Relaxed structures from a DFT study of these cases:
- MoF6 adsorbed on a full inhibitor layer of bis(dimethylamino)dimethylsilane (bound by SiMe2(NMe2)2 → SiC4H12N* + C2H6N*; 1.1 per nm²) on bare TiN(100)
- the reaction MoF6 → MoF5* + F* at a full inhibitor layer of bis(dimethylamino)dimethylsilane (bound by SiMe2(NMe2)2 → SiC4H12N* + C2H6N*; 1.1 per nm²) on bare TiN(100)
- MoF6 adsorbed on a full inhibitor layer of bis(dimethylamino)dimethylsilane (bound by SiMe2(NMe2)2 → SiC4H12N* + C2H6N*; 1.1 per nm²), less one molecule per cell, on bare TiN(100)
- the reaction MoF6 → MoF5* + F* at a full inhibitor layer of bis(dimethylamino)dimethylsilane (bound by SiMe2(NMe2)2 → SiC4H12N* + C2H6N*; 1.1 per nm²), less one molecule per cell, on bare TiN(100)
- the reaction MoF6 → MoF6* (between the inhibitors) at a full inhibitor layer of bis(dimethylamino)dimethylsilane (bound by SiMe2(NMe2)2 → SiC4H12N* + C2H6N*; 1.1 per nm²), less one molecule per cell, on bare TiN(100)

They can include metastable forms and reference structures, such as a clean host or a free molecule. Learned potentials proposed many of the starting structures, and made any amorphous part.

A slab (C6F6H18MoN82SiTi80, net moment 1.6 μB), relaxed in r2SCAN+rVV10 with the first 80 atoms held:
194
Lattice="13.3585 0 0 0 13.3585 0 0 0 27.5" pbc="T T F"
N 0 0 6
N 6.679 0 6
Ti 4.676 0.668 6
Ti 11.355 0.668 6
N 2.672 1.336 6
N 9.351 1.336 6
Ti 0.668 2.004 6
Ti 7.347 2.004 6
N 5.343 2.672 6
N 12.023 2.672 6
Ti 3.34 3.34 6
Ti 10.019 3.34 6
N 1.336 4.008 6
N 8.015 4.008 6
Ti 6.011 4.676 6
Ti 12.691 4.676 6
N 4.008 5.343 6
N 10.687 5.343 6
Ti 2.004 6.011 6
Ti 8.683 6.011 6
N 0 6.679 6
N 6.679 6.679 6
Ti 4.676 7.347 6
Ti 11.355 7.347 6
N 2.672 8.015 6
N 9.351 8.015 6
Ti 0.668 8.683 6
Ti 7.347 8.683 6
N 5.343 9.351 6
N 12.023 9.351 6
Ti 3.34 10.019 6
Ti 10.019 10.019 6
N 1.336 10.687 6
N 8.015 10.687 6
Ti 6.011 11.355 6
Ti 12.691 11.355 6
N 4.008 12.023 6
N 10.687 12.023 6
Ti 2.004 12.691 6
Ti 8.683 12.691 6
Ti 0 0 8.112
Ti 6.679 0 8.112
N 4.676 0.668 8.112
N 11.355 0.668 8.112
Ti 2.672 1.336 8.112
Ti 9.351 1.336 8.112
N 0.668 2.004 8.112
N 7.347 2.004 8.112
Ti 5.343 2.672 8.112
Ti 12.023 2.672 8.112
N 3.34 3.34 8.112
N 10.019 3.34 8.112
Ti 1.336 4.008 8.112
Ti 8.015 4.008 8.112
N 6.011 4.676 8.112
N 12.691 4.676 8.112
Ti 4.008 5.343 8.112
Ti 10.687 5.343 8.112
N 2.004 6.011 8.112
N 8.683 6.011 8.112
Ti 0 6.679 8.112
Ti 6.679 6.679 8.112
N 4.676 7.347 8.112
N 11.355 7.347 8.112
Ti 2.672 8.015 8.112
Ti 9.351 8.015 8.112
N 0.668 8.683 8.112
N 7.347 8.683 8.112
Ti 5.343 9.351 8.112
Ti 12.023 9.351 8.112
N 3.34 10.019 8.112
N 10.019 10.019 8.112
Ti 1.336 10.687 8.112
Ti 8.015 10.687 8.112
N 6.011 11.355 8.112
N 12.691 11.355 8.112
Ti 4.008 12.023 8.112
Ti 10.687 12.023 8.112
N 2.004 12.691 8.112
N 8.683 12.691 8.112
Ti 11.377 0.671 10.219
N 2.666 1.332 10.24
N 9.356 1.337 10.236
Ti 0.638 2.003 10.211
Ti 7.332 1.999 10.229
N 5.342 2.669 10.233
Ti 3.347 3.332 10.22
Ti 10.05 3.33 10.205
N 1.334 4.007 10.236
N 8.023 4.006 10.236
Ti 5.999 4.672 10.226
Ti 12.676 4.652 10.206
N 10.686 5.347 10.235
N 4.004 5.354 10.235
Ti 2.003 6.015 10.217
Ti 8.683 6.012 10.216
N 0.003 6.679 10.24
N 6.68 6.68 10.234
Ti 4.689 7.371 10.204
Ti 11.365 7.356 10.219
N 2.666 8.018 10.236
N 9.344 8.019 10.24
Ti 0.654 8.714 10.215
Ti 7.312 8.698 10.215
Ti 3.366 10.016 10.23
Ti 10.042 10.021 10.216
N 8.02 10.684 10.236
Ti 6.003 11.35 10.231
N 4.004 12.025 10.238
Ti 1.987 12.677 10.223
Ti 8.677 12.694 10.229
N 6.683 13.353 10.241
Ti 4.694 0.662 10.251
N 12.021 2.671 10.264
N 5.343 9.353 10.253
N 12.021 9.35 10.255
N 1.343 10.685 10.255
Ti 12.687 11.355 10.318
N 10.684 12.029 10.26
N 0.002 13.357 10.258
Ti 2.607 1.369 12.216
Ti 9.369 1.367 12.221
Ti 5.36 2.765 12.236
Ti 1.332 4.019 12.222
Ti 8.024 4.018 12.218
Ti 3.984 5.349 12.223
Ti 10.683 5.342 12.223
Ti 0.014 6.679 12.224
Ti 6.677 6.666 12.225
Ti 2.678 8.012 12.226
Ti 9.344 8.003 12.222
Ti 8.005 10.666 12.22
Ti 3.988 11.941 12.236
N 11.347 0.686 12.312
N 10.007 3.352 12.341
N 12.694 4.692 12.328
N 4.667 7.32 12.32
N 0.672 8.66 12.331
N 3.354 10.007 12.348
N 9.997 10.003 12.333
N 6.013 11.356 12.34
N 12.683 11.354 12.348
N 2.021 12.704 12.325
Ti 6.798 13.348 12.315
Ti 0.009 0.05 12.368
N 0.679 2.023 12.351
N 7.352 2.022 12.36
N 3.335 3.346 12.376
N 6.01 4.686 12.397
N 2.001 6.014 12.384
N 8.684 6.012 12.384
N 11.348 7.326 12.357
N 7.349 8.675 12.356
Ti 11.998 9.293 12.369
Ti 1.36 10.669 12.359
Ti 10.616 12.033 12.368
N 8.689 12.694 12.374
Ti 12.024 2.684 12.544
Ti 5.355 9.325 12.569
N 4.668 0.68 12.653
F 11.994 2.736 14.345
Si 4.913 0.549 14.385
F 12.024 9.397 14.401
F 1.299 10.683 14.399
F 10.744 12.002 14.402
F 0.032 13.282 14.393
N 5.277 9.13 14.519
Mo 12.704 11.344 14.471
N 6.62 0.051 14.619
H 3.172 9.131 14.681
H 3.865 11.607 14.709
H 7.406 2.012 14.848
H 5.226 3.039 14.808
H 6.186 11.338 14.839
H 7.349 9.118 14.913
H 7.901 11.792 15.032
H 8.578 0.695 15.06
C 3.795 12.618 15.137
H 2.743 12.911 15.089
C 7.545 1.012 15.249
C 4.659 2.198 15.231
H 3.604 2.484 15.21
H 3.962 7.604 15.18
C 4.053 8.707 15.169
C 6.865 12.09 15.234
C 6.412 8.755 15.336
H 6.498 7.656 15.437
H 4.019 9.036 16.217
H 4.057 12.488 16.192
H 7.404 1.035 16.336
H 4.967 2.122 16.278
H 6.747 12.142 16.324
H 6.319 9.153 16.357
F 12.733 11.347 16.376
